Relaxed point defects in BeZnTe2 (P-4m2)

Each is one defect in a periodic cell, named by the atoms that it adds and removes. Nearby atoms may have rearranged, and its site needn't be the most stable one. Unless it was free, the lattice is the bulk crystal's, which may come from another functional.

One interstitial H atom (Be12HTe24Zn12, charge +1), loosely relaxed in r2SCAN+rVV10:
49
Lattice="-4.133 -8.2659 -5.8972 4.133 -8.2659 5.8972 -8.2659 4.133 5.8972" pbc="T T T"
Zn -2.043 -6.183 -2.855
Zn -6.646 -6.191 -2.628
Te -2.055 -12.401 -1.398
Te -2.065 -8.287 -1.371
Te -2.074 -4.097 -1.356
Te -6.192 -8.325 -1.339
Te -6.195 -4.057 -1.336
Be -4.114 -12.371 -0.04
Be -4.105 -8.255 0.002
Be -8.279 -4.123 0.007
Be -4.114 -4.134 0.011
Te 0.195 -14.463 1.143
Te -4.127 -10.331 1.322
Te 0.011 -10.332 1.315
Te -8.266 -6.201 1.326
Te -4.114 -6.194 1.331
Te 0.001 -6.202 1.323
Te -8.316 -2.053 1.343
Te -4.153 -2.068 1.345
Te 0.002 -2.067 1.323
H -1.432 -14.457 1.7
Zn -6.201 -10.335 2.896
Zn -2.06 -10.302 2.892
Zn -10.331 -6.202 2.911
Zn -6.186 -6.169 2.899
Zn -2.048 -6.201 2.929
Zn -6.227 -2.068 2.935
Zn -2.07 -2.086 2.902
Te -6.16 -12.414 4.473
Te -6.155 -8.252 4.463
Te -2.049 -8.268 4.516
Te 2.073 -8.274 4.504
Te -6.195 -4.132 4.514
Te -2.053 -4.132 4.513
Te -6.2 -0.009 4.525
Be -8.218 -8.18 5.766
Be -4.12 -8.265 5.865
Be 0.019 -8.305 5.865
Be -8.25 -4.128 5.872
Be -4.122 -4.132 5.864
Be -8.259 -0.006 5.882
Be -4.144 -0.023 5.901
Te -4.135 -6.203 7.208
Te -0.03 -6.204 7.19
Te -4.142 -2.083 7.231
Zn -6.193 -6.202 8.803
Zn -2.098 -6.238 8.818
Zn -6.206 -2.074 8.813
Be -4.097 -4.221 11.672

One interstitial H atom (Be12HTe24Zn12, charge -1), loosely relaxed in r2SCAN+rVV10:
49
Lattice="-4.133 -8.2659 -5.8972 4.133 -8.2659 5.8972 -8.2659 4.133 5.8972" pbc="T T T"
Zn -2.054 -10.422 -2.886
Zn -6.17 -6.111 -2.949
Zn -2.049 -6.069 -2.895
Te -6.188 -8.235 -1.398
Te -2.047 -8.245 -1.399
Te -2.074 -12.454 -1.324
Te -6.183 -4.118 -1.335
Te -2.03 -4.037 -1.339
Be -4.124 -4.097 -0.071
Be -4.109 -8.25 -0.043
Be -11.49 -4.118 0.522
Be -9.112 -4.122 0.481
Te -4.104 -10.311 1.308
Te -0.01 -10.316 1.304
Te -4.117 -6.176 1.302
Te 0.002 -6.182 1.311
H -10.295 -4.125 1.314
Te -4.125 -2.033 1.306
Te 0.047 -14.399 1.375
Te -8.291 -6.262 1.355
Te 0.043 -2.105 1.382
Te -8.289 -1.984 1.351
Zn -6.202 -10.257 2.847
Zn 2.019 -10.232 2.946
Zn -6.183 -6.176 2.888
Zn -2.066 -6.193 2.905
Zn -6.184 -2.066 2.887
Zn -2.069 -2.023 2.903
Zn -2.038 -10.389 2.953
Zn 2.022 -6.272 2.968
Te -6.216 -12.394 4.313
Te -2.109 -8.254 4.484
Te -6.22 -8.246 4.488
Te -6.204 -4.119 4.494
Te -2.066 -4.113 4.495
Te -6.195 0.002 4.496
Te 2.06 -8.26 4.574
Be -4.158 -8.236 5.837
Be -0.015 -8.245 5.794
Be -4.13 -0.01 5.846
Be -8.258 -8.256 5.883
Be -8.272 -4.12 5.867
Be -4.128 -4.122 5.856
Be -0.015 -4.137 5.893
Be -8.239 0.02 5.878
Te -4.178 -6.187 7.202
Te 0.016 -6.208 7.218
Te -4.177 -2.058 7.211
Zn -2.078 -6.262 8.741
